Relaxed structures: Pnma CaTiO3(100) on Fd-3m Si(110)

1 cell of CaTiO3(100) on 2 of Si(110), with [001] along [001]; the film is strained by +1.3% and +0.8% in the plane and −0.7% along its normal. The learned potential PET-MAD placed the film on the substrate, for up to three pairs of terminations. DFT then relaxed up to 6 Å on each side of the interface, with the rest of the substrate held and the rest of the film rigid, and the same atoms of each slab alone.

The interface (14 Ca, 4 H, 42 O, 48 Si and 14 Ti atoms), relaxed in r2SCAN+rVV10:
122
Lattice="0 5.431 0 -7.6806 0 0 0 0 56" pbc="T T F"
H -7.673 2.223 7.11
H -3.832 2.223 7.11
H -5.749 4.58 7.11
H -1.909 4.58 7.11
Si -5.753 0.02 8.325
Si -1.913 0.02 8.325
Si -7.672 1.355 8.326
Si -3.832 1.355 8.326
Si -7.675 2.723 10.226
Si -3.835 2.723 10.226
Si -5.754 4.077 10.224
Si -1.914 4.077 10.224
Si -5.758 0.004 12.14
Si -1.918 0.004 12.14
Si -7.677 1.359 12.138
Si -3.836 1.359 12.138
Si -3.84 2.716 14.053
Si 0 2.716 14.053
Si -5.76 4.073 14.053
Si -1.92 4.073 14.053
Si -5.76 0 15.973
Si -1.92 0 15.973
Si -3.84 1.358 15.973
Si 0 1.358 15.973
Si -3.84 2.716 17.893
Si 0 2.716 17.893
Si -5.76 4.073 17.893
Si -1.92 4.073 17.893
Si -5.76 0 19.814
Si -1.92 0 19.814
Si -3.84 1.358 19.814
Si 0 1.358 19.814
Si -3.84 2.716 21.734
Si 0 2.716 21.734
Si -5.76 4.073 21.734
Si -1.92 4.073 21.734
Si -5.76 0 23.654
Si -1.92 0 23.654
Si -3.84 1.358 23.654
Si 0 1.358 23.654
Si -3.838 2.715 25.563
Si -0.009 2.717 25.562
Si -5.763 4.06 25.584
Si -1.924 4.08 25.58
Si -3.847 1.346 27.463
Si -0.004 1.342 27.459
Si -5.766 5.425 27.508
Si -1.927 5.405 27.521
Si -3.83 2.69 29.377
Si -0.036 2.684 29.371
Si -5.775 4.107 29.469
Si -1.925 4.141 29.496
O -3.869 1.678 30.707
O -0.014 1.677 30.706
O -5.781 4.885 30.992
Ti -3.783 0.032 31.859
Ti -0.125 0.029 31.851
Ca -1.947 2.611 32.009
Ca -5.791 2.598 32.08
O -1.953 0.329 32.273
O -3.805 3.807 32.741
O -0.092 3.81 32.741
O -7.289 1.097 33.291
O -4.301 1.093 33.292
O -1.952 2.431 34.404
Ti -7.669 2.75 34.52
Ti -3.914 2.753 34.523
O -5.791 3.137 34.457
Ca -1.95 0.111 34.587
Ca -5.796 0.025 34.791
O -3.592 4.304 35.595
O -0.31 4.303 35.595
O -7.478 1.567 36.009
O -4.106 1.568 36.009
Ca -1.95 2.742 37.013
O -5.793 5.019 37.12
Ti -3.872 5.424 37.214
Ti -0.032 5.426 37.214
O -1.952 0.398 37.306
Ca -5.793 2.677 37.414
O -3.576 3.853 38.351
O -0.329 3.851 38.35
O -7.417 1.139 38.778
O -4.172 1.137 38.778
Ca -1.953 5.39 39.718
O -5.791 3.112 39.825
Ti -3.871 2.709 39.917
Ti -0.031 2.708 39.917
O -1.951 2.304 40.007
Ca -5.791 0.028 40.119
O -3.576 4.281 41.054
O -0.331 4.279 41.054
O -7.416 1.567 41.485
O -4.167 1.563 41.482
Ca -1.95 2.742 42.421
O -5.793 5.019 42.527
Ti -3.872 5.424 42.622
Ti -0.032 5.426 42.621
O -1.952 0.398 42.714
Ca -5.793 2.677 42.822
O -3.576 3.853 43.758
O -0.329 3.851 43.758
O -7.407 1.131 44.199
O -4.179 1.133 44.198
Ca -1.953 5.345 45.046
O -5.792 3.092 45.267
O -1.952 2.312 45.41
Ti -3.877 2.626 45.361
Ti -0.033 2.623 45.361
Ca -5.793 5.42 45.518
O -3.603 4.375 46.369
O -0.3 4.376 46.368
O -7.496 1.687 46.96
O -4.088 1.687 46.959
Ca -1.953 2.621 47.906
Ti -3.794 5.201 47.974
Ti -0.113 5.202 47.974
O -5.792 5.292 47.974
O -1.952 0.372 48.242
Ca -5.794 2.807 48.154
O -3.769 3.744 48.947
O -0.136 3.746 48.949

The strained slab of Pnma CaTiO3(100) alone (14 Ca, 42 O and 14 Ti atoms), relaxed in r2SCAN+rVV10:
70
Lattice="0 5.431 0 -7.6806 0 0 0 0 32" pbc="T T F"
O -7.612 1.601 6.969
O -3.985 1.601 6.969
O -5.798 4.969 7.675
Ca -1.958 2.537 7.781
Ti -7.636 0.148 7.944
Ti -3.962 0.148 7.944
O -1.958 0.066 7.956
Ca -5.798 2.721 8.026
O -3.672 3.667 8.948
O -0.246 3.667 8.948
O -7.438 0.982 9.547
O -4.16 0.982 9.547
Ca -1.958 5.368 10.397
O -5.799 3.04 10.526
O -1.958 2.265 10.625
Ti -3.876 2.734 10.559
Ti -0.04 2.735 10.558
Ca -5.798 0.005 10.874
O -3.568 4.227 11.705
O -0.348 4.228 11.705
O -7.432 1.505 12.167
O -4.166 1.504 12.166
Ca -1.957 2.708 13.089
O -5.799 4.985 13.195
Ti -3.878 5.39 13.29
Ti -0.038 5.392 13.289
O -1.958 0.364 13.382
Ca -5.799 2.643 13.49
O -3.582 3.819 14.426
O -0.335 3.817 14.426
O -7.423 1.105 14.854
O -4.178 1.103 14.853
Ca -1.959 5.356 15.793
O -5.798 3.078 15.9
Ti -3.878 2.675 15.993
Ti -0.038 2.674 15.993
O -1.958 2.27 16.083
Ca -5.797 5.425 16.194
O -3.582 4.247 17.129
O -0.337 4.245 17.13
O -7.422 1.534 17.56
O -4.174 1.529 17.557
Ca -1.957 2.708 18.496
O -5.799 4.985 18.603
Ti -3.878 5.39 18.697
Ti -0.038 5.392 18.697
O -1.958 0.364 18.789
Ca -5.799 2.643 18.897
O -3.582 3.819 19.834
O -0.335 3.817 19.833
O -7.414 1.097 20.275
O -4.185 1.099 20.273
Ca -1.959 5.311 21.121
O -5.798 3.058 21.342
Ti -3.883 2.592 21.437
Ti -0.039 2.59 21.436
O -1.958 2.278 21.485
Ca -5.799 5.387 21.593
O -3.609 4.341 22.444
O -0.306 4.342 22.443
O -7.502 1.653 23.036
O -4.095 1.653 23.034
Ca -1.959 2.587 23.981
Ti -3.8 5.167 24.049
Ti -0.119 5.168 24.049
O -5.798 5.258 24.049
Ca -5.8 2.773 24.229
O -1.958 0.338 24.317
O -3.776 3.71 25.023
O -0.142 3.712 25.024
